Relaxed structures: amorphous SiO2/HfO2 with an oxide layer of 75% U and 25% Sr

Each slab has the added oxide between SiO2 below and HfO2 above. Learned potentials melted, quenched and relaxed it. DFT then relaxed only its middle, for up to 12 steps.

A slab (Hf24O116Si24Sr2U6), relaxed in r2SCAN:
172
Lattice="10.5 0 0 0 10.5 0 0 0 30" pbc="T T F"
O 3.287 2.171 5.12
O 3.533 9.895 5.064
O 1.272 0.677 5.153
O 3.229 7.18 5.414
O 9.991 2.781 5.507
O 2.45 4.68 5.631
Si 2.821 0.724 5.667
O 5.011 3.895 5.808
O 9.232 0.253 5.856
Si 0.002 1.269 5.914
O 7.404 2.807 5.964
Si 3.462 3.5 6.027
Si 3.416 8.642 6.095
Si 2.376 6.126 6.325
Si 8.826 3.444 6.435
O 8.62 5.064 6.534
O 0.836 6.633 6.487
Si 6.089 3.212 6.811
O 1.993 8.897 6.891
O 4.726 8.61 7.028
O 7.237 9.408 6.982
O 6.768 6.92 7.228
Si 8.752 9.887 7.156
O 3.221 0.674 7.274
O 9.786 8.64 7.328
Si 0.744 7.982 7.417
O 0.48 1.343 7.474
O 5.498 1.942 7.634
O 3.233 3.182 7.626
Si 7.53 5.58 7.65
Si 6.188 8.374 7.646
O 3.021 6.167 7.84
O 6.457 4.384 7.863
O 9.069 2.975 7.977
Si 3.953 1.817 8.175
O 8.807 0.345 8.475
Si 9.789 1.639 8.534
O 1.043 7.495 8.931
O 8.296 5.99 9.01
Si 2.518 6.866 9.216
O 6.012 8.601 9.275
O 3.424 8.19 9.449
O 4.071 1.539 9.766
O 10.28 1.856 10.031
Si 4.741 8.495 10.297
O 2.642 5.826 10.427
Si 8.751 5.798 10.546
O 9.498 4.36 10.586
O 9.861 6.931 10.946
Si 4.672 0.98 11.19
Si 9.804 2.917 11.169
O 4.415 9.85 11.183
O 4.814 7.281 11.379
O 6.27 1.158 11.468
O 7.503 5.866 11.552
O 8.487 2.265 11.84
O 1.735 7.984 12.043
O 0.514 2.917 12.209
Hf 2.99 6.137 12.332
Si 0.266 7.166 12.279
O 3.901 1.59 12.467
Si 7.093 2.014 12.623
O 6.979 8.577 12.561
Sr 9.036 9.951 12.574
O 0.973 5.807 12.785
U 6.268 6.88 13.004
O 1.177 10.492 12.963
O 6.176 3.193 13.132
O 2.671 4.284 13.15
O 4.813 5.353 13.199
O 9.897 7.938 13.337
U 2.649 9.556 13.462
Hf 4.259 3.24 13.702
O 3.715 7.781 13.8
O 7.572 1.119 13.909
O 9.503 4.602 13.954
U 0.591 3.761 14.084
O 7.28 6.684 14.561
O 9.921 2.089 14.676
O 2.126 2.329 14.653
O 3.651 10.479 14.96
Si 8.744 1.056 15.137
O 1.714 8.565 15.131
O 9.131 10.016 15.1
O 1.049 5.972 15.578
Sr 9.34 7.609 15.583
O 4.218 3.101 15.696
U 2.984 7.31 16.092
Si 2.735 2.635 16.157
O 3.922 5.811 16.386
O 4.71 8.457 16.366
O 8.248 1.611 16.586
O 1.607 3.73 16.64
Si 0.777 5.122 16.946
Hf 4.178 10.275 16.993
O 9.709 4.895 17.124
O 2.808 1.49 17.311
O 7.169 6.02 17.265
O 5.906 0.665 17.448
O 2.577 8.886 17.548
O 1.583 6.009 18.05
O 6.669 3.312 18.201
U 7.489 1.518 18.499
U 7.977 5.122 18.593
O 9.124 0.412 18.996
O 9.351 6.655 19.024
O 3.924 10.399 19.181
O 1.24 3.4 19.324
O 3.777 3.442 19.284
O 8.909 3.391 19.253
O 1.332 0.019 19.355
O 3.613 6.929 19.446
Hf 2.413 1.731 19.538
Hf 2.524 5.056 19.589
O 6.84 7.27 19.618
Hf 2.495 8.811 19.566
O 6.806 9.973 19.594
Si 7.287 8.63 20.344
O 6.176 1.755 20.443
O 6.154 5.034 20.399
O 0.815 8.455 20.628
Hf 10.258 0.087 20.683
Hf 5.101 3.412 20.78
Hf 10.234 3.378 20.813
Hf 5.131 6.799 20.785
Hf 10.151 6.801 20.808
Hf 5.135 10.464 20.826
O 1.017 5.35 20.873
O 0.978 1.699 21.072
O 8.755 8.692 21.087
O 3.7 1.619 21.213
O 3.654 8.838 21.236
O 9.004 1.686 21.301
O 3.755 5.145 21.292
O 8.95 5.135 21.268
O 6.12 8.643 21.489
O 4.823 3.427 22.898
O 10.075 3.421 22.914
O 4.824 6.928 22.894
O 10.075 6.923 22.914
O 4.822 10.429 22.897
O 10.073 10.42 22.911
O 2.297 3.427 23.096
O 7.549 3.429 23.102
O 2.295 6.926 23.091
O 7.551 6.931 23.103
O 2.295 10.424 23.092
O 7.547 10.433 23.104
Hf 3.414 1.676 23.378
Hf 8.665 1.679 23.398
Hf 3.413 5.178 23.378
Hf 8.666 5.179 23.398
Hf 3.413 8.676 23.376
Hf 8.665 8.682 23.397
Hf 0.835 3.423 24.493
Hf 6.075 3.43 24.485
Hf 0.833 6.924 24.493
Hf 6.075 6.931 24.483
Hf 0.833 10.422 24.491
Hf 6.074 10.431 24.486
O 4.783 8.681 24.85
O 1.985 1.673 24.91
O 4.784 1.683 24.854
O 7.226 1.683 24.92
O 10.043 1.673 24.867
O 1.981 5.178 24.91
O 4.783 5.184 24.852
O 7.223 5.181 24.915
O 10.038 5.172 24.871
O 1.982 8.671 24.91
O 7.223 8.682 24.916
O 10.038 8.68 24.87

A slab (Hf24O116Si24Sr2U6), relaxed in r2SCAN:
172
Lattice="10.5 0 0 0 10.5 0 0 0 30" pbc="T T F"
O 6.418 1.572 5.205
O 6.151 4.342 5.23
O 4.098 6.416 5.206
O 1.29 6.825 5.25
O 8.534 3.008 5.378
O 9.166 7.465 5.35
O 7.341 9.453 5.511
O 0.769 2.7 5.776
Si 6.956 3.012 5.774
O 10.021 4.987 5.839
Si 5.498 5.743 5.838
O 6.619 6.899 5.782
O 4.811 10.078 5.77
Si 2.75 7.057 5.945
Si 6.309 0.128 5.964
Si 10.364 6.546 5.98
Si 7.791 7.989 6.064
O 2.642 0.963 6.234
Si 9.867 3.431 6.185
O 2.774 8.665 6.176
Si 3.431 10.082 6.598
Si 2.055 2.389 6.733
O 3.116 3.634 6.753
O 5.06 5.32 7.344
O 2.64 6.227 7.338
O 6.863 2.955 7.407
O 6.517 0.387 7.549
O 10.346 6.828 7.591
Si 3.524 4.917 7.697
O 8.091 8.083 7.672
O 9.66 3.035 7.76
O 3.594 10.123 8.205
O 1.585 2.335 8.291
Si 6.589 1.735 8.434
Si 9.029 7.041 8.511
O 8.13 5.674 8.685
Si 0.068 2.278 8.902
O 5.114 1.634 9.137
O 3.456 4.807 9.314
O 0.048 0.683 9.361
Si 4.391 0.206 9.489
O 7.657 1.851 9.626
O 9.478 7.525 9.937
O 5.443 9.54 9.917
Si 7.301 5.765 10.095
O 5.905 4.948 10.204
O 6.9 7.336 10.165
O 9.933 2.951 10.274
Si 4.392 5.516 10.435
O 4.372 7.159 10.476
O 3.329 0.403 10.66
Si 5.644 8.175 10.72
Si 8.599 2.182 10.888
Si 0.063 0.271 10.951
O 8.273 5.346 11.32
O 0.13 9.217 11.29
O 9.12 0.783 11.515
Si 9.839 7.826 11.455
O 2.898 2.778 11.805
O 1.2 0.901 11.888
O 5.818 1.028 11.897
O 3.837 5.196 11.915
O 0.453 6.748 11.944
Si 2.809 1.161 11.995
O 7.852 2.959 12.117
O 5.98 8.464 12.283
O 8.611 7.954 12.499
Si 8.261 4.479 12.711
Si 3.469 3.885 12.835
O 3.538 0.709 13.347
U 1.96 6.97 13.319
Si 7.274 8.544 13.275
O 9.731 4.307 13.379
U 5.999 1.506 13.602
O 4.726 3.266 13.606
O 7.689 10.084 13.648
O 2.259 4.564 13.713
O 7.203 5.013 13.749
O 1.259 8.84 13.79
O 10.215 1.495 14.113
O 3.482 7.528 14.134
U 9.95 10.216 14.522
O 0.604 6.356 14.642
O 6.892 7.818 14.681
U 0.48 3.787 14.995
O 6.754 2.246 15.127
O 5.544 10.441 15.138
O 9.458 8.576 15.273
Sr 3.1 9.774 15.344
O 4.743 5.555 15.504
Hf 6.552 5.803 15.508
O 1.84 2.73 15.689
O 8.293 0.313 16.132
O 9.404 3.157 16.068
O 0.684 10.474 16.081
O 8.986 6.064 16.349
U 6.835 9.562 16.471
O 1.035 5.01 16.677
U 0.062 6.975 16.78
O 6.983 4.23 16.883
Sr 3.464 4.374 17.038
O 1.69 7.758 16.956
O 5.231 8.797 16.987
Hf 7.869 2.336 17.125
O 6.818 6.864 17.338
O 2.78 0.327 17.595
O 6.271 0.898 17.663
Hf 0.769 0.242 18.154
O 9.449 1.322 18.204
O 9.911 8.983 18.171
Hf 7.899 5.341 18.395
Hf 4.42 0.612 18.611
O 4.269 6.092 18.629
O 3.857 2.53 18.745
O 9.842 5.961 18.742
O 8.132 3.323 18.94
Hf 5.69 7.534 18.978
O 7.237 9.005 19.067
O 4.267 9.133 19.153
O 1.026 1.936 19.57
O 6.883 6.148 19.805
O 1.243 9.73 19.789
Hf 9.563 2.266 20.038
O 1.928 4.519 20.007
Hf 9.021 9.116 19.973
Hf 2.824 2.588 20.425
Hf 3.545 5.727 20.419
O 1.944 7.11 20.416
Hf 0.335 5.812 20.466
Hf 2.859 8.97 20.527
O 3.762 0.649 20.616
O 9.375 0.427 20.826
O 9.926 4.052 20.937
O 4.507 7.477 20.948
O 9.734 7.516 20.922
O 4.28 3.947 20.983
O 3.079 2.253 22.573
O 8.329 2.253 22.575
O 3.079 5.755 22.573
O 8.329 5.753 22.575
O 3.08 9.253 22.572
O 8.33 9.251 22.574
O 0.357 2.25 22.775
O 5.608 2.252 22.77
O 0.357 5.749 22.773
O 5.608 5.751 22.77
O 0.358 9.25 22.772
O 5.607 9.252 22.769
Hf 4.497 0.503 23.057
Hf 9.746 0.498 23.06
Hf 4.496 4.003 23.056
Hf 9.745 3.999 23.061
Hf 4.495 7.502 23.055
Hf 9.745 7.499 23.06
Hf 1.833 2.249 24.16
Hf 7.082 2.251 24.16
Hf 1.833 5.749 24.16
Hf 7.082 5.751 24.16
Hf 1.834 9.248 24.159
Hf 7.081 9.251 24.159
O 3.13 0.501 24.529
O 8.379 0.5 24.532
O 3.128 4.001 24.528
O 8.378 4.003 24.534
O 3.129 7.502 24.531
O 8.378 7.502 24.534
O 0.688 0.498 24.585
O 5.937 0.502 24.582
O 0.687 4 24.588
O 5.937 4.003 24.583
O 0.689 7.499 24.585
O 5.937 7.502 24.581

A slab (Hf24O116Si24Sr2U6), relaxed in r2SCAN:
172
Lattice="10.5 0 0 0 10.5 0 0 0 30" pbc="T T F"
O 2.559 4.74 5.117
O 4.433 6.752 5.13
O 5.259 4.156 5.186
O 10.474 4.151 5.454
Si 4.066 5.213 5.564
O 2.59 8.597 5.563
O 5.133 9.379 5.626
O 5.955 1.586 5.671
O 10.284 9.016 5.841
O 7.864 3.404 5.864
Si 4.122 8.143 5.969
Si 6.244 3.152 6.051
Si 1.242 4.993 6.068
O 0.971 6.608 6.1
O 7.634 10.082 6.128
Si 6.064 0.06 6.285
Si 1.165 8.214 6.271
Si 9.262 3.897 6.528
Si 8.955 9.348 6.767
O 3.843 5.244 7.163
O 9.126 5.378 7.17
O 8.441 7.936 7.341
O 5.896 3.523 7.597
O 1.379 4.453 7.62
O 4.256 7.725 7.568
O 9.848 2.943 7.743
O 5.434 0.229 7.784
O 1.408 8.662 7.804
O 6.817 6.023 7.944
Si 8.358 6.497 8.02
O 9.446 10.3 7.981
Si 3.867 6.323 8.357
Si 0.545 3.571 8.717
Si 6.134 4.733 8.658
O 2.604 6.733 9.225
Si 1.683 8.074 9.316
Si 8.723 0.178 9.356
Si 5.772 0.294 9.393
O 4.856 5.478 9.358
O 7.223 10.029 9.528
O 8.54 1.766 9.601
O 8.684 6.485 9.591
O 1.169 2.461 9.681
O 0.049 4.709 9.728
O 7.105 4.093 9.813
O 5.996 1.785 10.012
O 0.428 7.421 10.094
Si 10.051 6.091 10.35
O 2.292 9.204 10.28
O 4.587 10.222 10.325
Si 7.359 2.592 10.361
O 9.818 10.062 10.356
Si 3.183 10.232 11.153
Si 1.321 2.313 11.312
O 2.441 1.152 11.354
O 8.771 8.107 11.819
Si 9.562 9.514 11.833
O 7.833 2.589 11.921
O 9.916 5.658 11.92
O 10.418 1.938 12.083
O 1.776 3.667 12.073
O 8.593 0.103 12.529
O 0.52 9.371 12.53
Si 8.94 1.679 12.714
O 3.44 9.817 12.714
O 1.595 6.873 12.874
O 7.135 5.364 13.023
Hf 1.072 5.046 13.315
U 8.402 6.674 13.284
Si 0.918 8.171 13.552
O 6.799 8.193 13.709
O 9.965 7.791 14.217
O 8.878 1.848 14.328
Si 3.136 9.842 14.304
O 9.964 5.155 14.559
O 1.991 8.718 14.62
O 6.32 2.152 14.737
O 2.371 4.962 14.85
Sr 5.91 4.392 15.025
O 4.524 9.437 15.085
O 2.722 0.546 15.325
Si 7.58 1.423 15.282
O 7.845 6.578 15.276
O 5.33 6.78 15.484
O 7.469 10.196 15.466
U 6.312 8.33 15.589
U 9.434 5.736 16.641
O 8.087 4.539 16.709
O 10.498 0.038 16.859
O 8.075 1.642 16.856
O 4.231 4.082 16.906
O 0.747 4.189 16.923
U 2.442 5.203 16.902
O 0.534 6.761 16.883
Hf 3.713 0.011 17.006
O 4.878 1.468 17.04
O 3.524 6.738 17.096
O 8.197 7.758 17.322
U 8.809 10.155 17.429
O 4.902 8.893 17.576
O 7.244 9.764 18.44
Sr 0.717 2.24 18.477
Hf 4.557 2.74 18.501
O 2.96 0.957 18.767
O 2.67 3.749 18.799
O 6.253 3.919 18.923
Hf 4.141 7.667 18.968
O 2.383 8.867 18.953
O 9.344 3.71 19.088
O 9.249 0.995 19.156
O 2.362 6.282 19.165
O 9.544 6.386 19.168
O 6.024 6.743 19.211
O 9.71 8.928 19.153
O 5.99 1.441 19.393
Hf 7.856 7.695 19.376
Hf 7.756 2.518 19.529
Hf 0.805 7.674 19.581
O 4.523 9.097 20.373
Hf 6.079 5.113 20.592
Hf 2.614 10.36 20.558
O 4.385 3.734 20.671
U 2.595 4.73 20.676
Hf 9.495 4.942 20.653
Hf 6.024 10.441 20.701
O 0.872 3.811 20.785
O 7.723 9.112 20.835
Hf 9.617 10.284 20.759
O 0.864 1.016 21.001
O 7.718 3.852 21.044
O 4.207 6.236 21.034
O 0.872 9.011 21.027
O 0.76 6.301 21.148
O 7.816 6.346 21.064
O 4.224 0.959 21.249
O 7.846 1.16 21.19
O 2.539 5.197 22.804
O 6.041 5.197 22.805
O 9.542 5.197 22.803
O 2.541 10.446 22.806
O 6.039 10.447 22.806
O 9.542 10.446 22.806
O 2.541 2.472 22.998
O 6.041 2.472 23
O 9.538 2.472 22.998
O 2.54 7.724 22.996
O 6.04 7.723 22.999
O 9.54 7.723 22.998
Hf 0.789 1.357 23.288
Hf 4.29 1.357 23.289
Hf 7.789 1.358 23.289
Hf 0.789 6.607 23.287
Hf 4.29 6.608 23.287
Hf 7.79 6.608 23.287
Hf 2.541 3.943 24.387
Hf 6.041 3.944 24.388
Hf 9.54 3.944 24.387
Hf 2.54 9.193 24.388
Hf 6.041 9.194 24.389
Hf 9.541 9.193 24.389
O 0.789 2.796 24.811
O 4.29 2.796 24.814
O 7.79 2.795 24.816
O 0.789 5.238 24.761
O 4.289 5.237 24.761
O 7.792 5.237 24.761
O 0.79 8.045 24.812
O 4.289 8.046 24.813
O 7.791 8.045 24.815
O 0.791 10.488 24.763
O 4.29 10.487 24.764
O 7.79 10.486 24.763

A slab (Hf24O116Si24Sr2U6), relaxed in r2SCAN:
172
Lattice="10.5 0 0 0 10.5 0 0 0 30" pbc="T T F"
O 8.712 0.802 5.17
O 3.571 0.845 5.337
O 0.924 1.578 5.285
O 3.072 6.178 5.326
O 9.361 3.34 5.412
O 2.744 3.464 5.426
O 8.337 8.736 5.611
O 6.132 10.405 5.568
Si 9.87 1.815 5.75
O 0.664 5.128 5.733
O 8.807 6.131 5.821
O 4.128 8.732 5.796
Si 2.43 1.911 5.854
Si 7.721 10.218 5.913
Si 2.249 4.91 5.974
Si 4.583 10.281 6.095
Si 9.651 4.77 6.156
Si 3.612 7.319 6.382
Si 8.448 7.494 6.652
O 4.711 6.505 7.26
O 7.008 7.413 7.346
O 9.931 1.533 7.353
O 2.352 7.602 7.392
O 2.51 1.845 7.481
O 7.852 10.403 7.526
O 2.392 4.998 7.599
O 4.439 0.126 7.698
O 9.295 4.494 7.728
O 9.434 7.773 7.93
O 7.606 2.42 8.022
O 6.715 4.896 8.11
Si 6.062 6.389 8.121
Si 8.604 1.15 8.207
Si 2.115 6.365 8.431
Si 3.667 1.329 8.5
Si 7.96 3.932 8.481
O 4.771 2.489 8.876
O 0.729 6.616 9.176
Si 9.864 7.379 9.384
O 5.793 6.921 9.618
O 9.091 0.98 9.709
O 2.92 5.932 9.828
O 3.048 0.773 9.852
O 8.123 3.931 10.098
O 8.867 6.331 10.065
O 9.773 8.717 10.267
Si 4.679 2.928 10.458
O 3.103 3.348 10.625
Si 2.54 4.821 10.957
Si 8.305 5.216 11.062
Si 6.227 7.263 11.135
O 7.176 8.576 11.114
Si 2.403 0.103 11.181
O 0.844 0.527 11.158
Si 9.814 0.969 11.15
O 5.418 4.193 11.156
O 2.614 9.064 11.248
O 0.985 4.546 11.35
O 5.172 1.652 11.363
Si 8.719 8.91 11.496
O 7.048 5.96 11.733
O 9.849 2.428 11.817
O 8.887 10.437 12
O 5.091 7.221 12.256
Si 10.445 3.82 12.357
O 9.152 4.806 12.36
O 3.193 5.35 12.364
O 3.028 0.856 12.599
O 9.21 7.877 12.627
Si 4.538 1.513 12.854
Sr 2.9 7.785 13.093
U 5.119 5.026 13.163
O 4.382 3.031 13.428
O 5.408 0.615 13.886
O 0.299 3.66 13.916
O 6.73 4.537 14.104
O 0.82 7.836 14.418
O 4.231 6.185 14.706
U 9.54 8.242 14.661
O 9.964 10.369 14.742
O 7.613 8.604 14.84
Sr 1.671 1.832 14.851
O 9.166 6.028 14.925
O 4.219 8.916 15.038
U 8.887 4.218 15.264
U 5.791 9.828 15.554
O 8.836 2.402 15.658
O 3.254 2.928 16.087
O 7.296 0.307 16.288
Hf 9.428 0.326 16.565
Hf 4.011 6.83 16.629
O 0.133 4.503 16.8
O 5.096 4.908 16.8
O 9.988 8.757 16.76
O 7.828 4.755 16.866
O 4.936 0.784 17.037
O 0.535 1.286 16.993
O 5.569 8.178 17.033
Si 3.835 3.893 17.15
O 2.305 7.705 17.144
O 2.792 5.139 17.557
Hf 6.487 4.943 18.329
Hf 0.858 8.381 18.294
O 7.143 2.7 18.4
O 4.503 3.198 18.546
U 0.772 4.644 18.578
O 7.421 6.731 18.643
U 5.915 1.171 18.715
O 1.926 2.905 18.745
O 4.777 6.522 18.743
O 10.351 6.557 18.744
O 7.166 9.886 18.715
O 1.857 10.087 18.696
O 9.742 10.271 18.673
O 9.862 2.946 18.868
Hf 0.69 1.257 19.095
Hf 6.037 8.218 19.149
O 4.702 9.914 19.1
O 2.188 7.996 20.014
O 7.346 4.702 20.174
O 1.992 4.933 20.22
Hf 8.758 6.595 20.239
Hf 3.324 2.984 20.31
Hf 8.479 3.006 20.308
Hf 3.475 6.421 20.349
Hf 3.119 9.865 20.29
Hf 8.551 9.971 20.306
O 7.319 1.257 20.42
O 2.157 1.208 20.585
O 4.686 1.471 20.616
O 9.831 4.791 20.71
O 7.397 8.241 20.651
O 9.907 8.297 20.654
O 9.89 1.197 20.79
O 4.504 4.684 20.805
O 4.649 8.121 20.791
O 3.486 2.987 22.396
O 8.74 3.005 22.396
O 3.491 6.476 22.402
O 8.743 6.504 22.395
O 3.485 9.999 22.405
O 8.738 9.994 22.404
O 0.763 2.998 22.598
O 6.015 2.996 22.584
O 0.77 6.499 22.595
O 6.016 6.492 22.585
O 0.764 9.995 22.61
O 6.01 9.997 22.6
Hf 4.894 1.248 22.886
Hf 10.151 1.248 22.888
Hf 4.895 4.742 22.88
Hf 10.151 4.751 22.881
Hf 4.902 8.242 22.884
Hf 10.151 8.245 22.893
Hf 2.235 2.994 23.985
Hf 7.479 3 23.976
Hf 2.234 6.49 23.987
Hf 7.484 6.496 23.976
Hf 2.236 9.994 23.994
Hf 7.482 9.998 23.984
O 8.771 4.755 24.347
O 1.084 1.248 24.419
O 3.525 1.247 24.362
O 6.332 1.253 24.409
O 8.771 1.254 24.35
O 1.081 4.748 24.414
O 3.524 4.734 24.356
O 6.33 4.747 24.405
O 1.086 8.24 24.424
O 3.526 8.238 24.35
O 6.335 8.243 24.408
O 8.774 8.247 24.36

A slab (Hf24O116Si24Sr2U6), relaxed in r2SCAN:
172
Lattice="10.5 0 0 0 10.5 0 0 0 30" pbc="T T F"
O 4.519 5.859 5.125
O 4.384 8.617 5.226
O 6.736 7.377 5.264
O 4.951 3.143 5.459
O 8.844 5.83 5.602
Si 5.155 7.275 5.648
O 5.227 0.574 5.661
O 8.979 3.137 5.801
O 2.621 10.382 5.913
O 0.638 4.596 6.058
Si 4.517 4.554 6.116
Si 4.161 9.939 6.133
Si 8.043 7.101 6.198
O 8.569 0.456 6.307
Si 9.541 4.578 6.317
O 9.036 8.365 6.26
O 1.422 2.11 6.368
Si 5.426 1.963 6.476
Si 8.461 1.982 6.823
O 3.075 4.313 6.809
Si 1.598 0.597 6.949
Si 1.624 3.633 6.923
O 6.899 2.22 7.042
Si 9.264 9.726 7.097
O 0.322 10.137 7.142
O 5.689 4.797 7.223
O 5.017 7.252 7.274
O 7.51 6.721 7.696
O 4.508 1.939 7.83
O 4.37 9.854 7.772
O 9.303 4.631 7.951
Si 6.006 6.187 7.995
O 9.339 2.092 8.204
O 2.257 0.732 8.428
O 1.1 3.578 8.476
Si 3.866 0.668 8.614
O 8.564 9.489 8.564
Si 10.008 3.449 8.836
O 5.526 6.231 9.536
O 4.278 0.443 10.134
Si 8.948 9.462 10.129
O 9.911 3.445 10.448
O 7.156 4.108 10.425
O 9.063 7.892 10.519
O 10.405 10.13 10.551
O 3.091 6.018 10.761
Si 4.605 6.666 10.788
O 7.669 10.219 10.786
O 4.39 8.296 10.88
Si 4.098 9.838 11.327
Si 0.939 0.102 11.741
O 1.07 1.726 11.695
O 0.683 6.744 11.669
O 2.482 10.024 11.713
Si 0.282 3.137 11.796
Si 9.582 7.056 11.806
Si 1.969 5.801 11.929
O 1.48 4.227 12.001
O 8.773 5.693 12.008
Si 6.937 0.363 12.095
O 6.919 1.971 12.104
O 5.363 6.073 12.12
U 7.379 4.085 12.177
O 5.38 10.314 12.275
O 9.7 3.132 13.017
O 9.307 8.019 13.074
O 0.164 10.242 13.135
O 7.923 10.336 13.28
O 2.713 6.049 13.357
Si 9.284 9.534 13.638
O 3.909 8.712 13.701
O 7.441 4.097 14.026
U 4.598 6.886 14.101
Sr 2.771 3.471 14.624
O 6.483 7.147 14.616
O 0.574 4.74 14.867
O 4.934 1.756 15.041
O 2.573 0.43 15.185
O 4.471 5.274 15.244
O 9.189 9.329 15.235
U 9.612 3.536 15.278
O 5.92 9.485 15.415
U 4.227 10.113 15.442
O 0.729 2.228 15.601
O 8.887 6.285 15.713
O 8.23 1.834 16.115
O 3.978 7.672 16.088
U 8.032 7.899 16.259
U 5.6 2.406 16.895
Sr 0.791 6.235 16.882
O 3.283 2.642 16.993
O 9.804 4.064 17.042
O 5.867 4.239 17.014
O 5.354 0.616 17.191
Hf 1.632 1.295 17.169
Hf 4.698 6.216 17.309
Si 8.553 0.883 17.424
O 6.62 7.073 17.38
O 9.827 8.036 17.408
O 10.146 0.569 17.641
O 7.782 9.898 17.631
O 2.793 10.166 17.57
O 2.986 5.247 17.748
O 7.815 1.787 18.613
O 1.631 2.461 18.922
O 4.347 7.528 18.904
O 4.811 2.447 19.063
Hf 3.242 3.773 19.114
O 1.419 7.787 19.054
Hf 10.107 9.002 19.157
O 5.203 4.971 19.4
O 8.272 7.843 19.431
Hf 3.05 9.274 19.396
O 4.987 10.063 19.445
O 7.983 4.718 19.542
Hf 6.918 9.444 19.703
O 1.105 10.293 19.698
O 8.845 10.337 20.118
Si 6.563 4.46 20.2
O 2.955 5.416 20.502
O 10.321 5.49 20.522
Hf 8.3 1.691 20.594
Hf 4.819 1.248 20.7
Hf 1.437 1.496 20.712
Hf 8.559 6.379 20.718
Hf 1.366 6.656 20.734
Hf 4.731 6.667 20.708
O 3.114 0.237 20.912
O 6.666 0.478 21.042
O 6.543 3.021 21.025
O 10.109 2.405 21.12
O 3.105 2.779 21.088
O 10.182 8.035 21.111
O 6.279 8.158 21.101
O 3.116 8.007 21.168
O 6.547 5.639 21.325
O 1.333 1.66 22.817
O 4.826 1.658 22.818
O 8.32 1.658 22.819
O 1.33 6.917 22.792
O 4.823 6.912 22.796
O 8.322 6.913 22.793
O 1.33 4.187 23.002
O 4.825 4.185 23.012
O 8.326 4.184 23.007
O 1.332 9.444 22.99
O 4.835 9.441 22.993
O 8.33 9.442 22.991
Hf 3.077 3.069 23.304
Hf 6.575 3.071 23.305
Hf 10.078 3.072 23.299
Hf 3.082 8.324 23.272
Hf 6.58 8.323 23.274
Hf 10.081 8.327 23.27
Hf 1.333 0.403 24.394
Hf 4.833 0.403 24.397
Hf 8.331 0.402 24.396
Hf 1.329 5.665 24.381
Hf 4.826 5.665 24.388
Hf 8.327 5.665 24.383
O 3.075 6.957 24.749
O 10.077 6.957 24.742
O 3.079 1.697 24.778
O 6.575 1.699 24.78
O 10.08 1.698 24.769
O 3.074 4.515 24.824
O 6.578 4.517 24.823
O 10.08 4.517 24.817
O 6.575 6.957 24.751
O 3.083 9.753 24.808
O 6.584 9.754 24.814
O 10.082 9.755 24.808
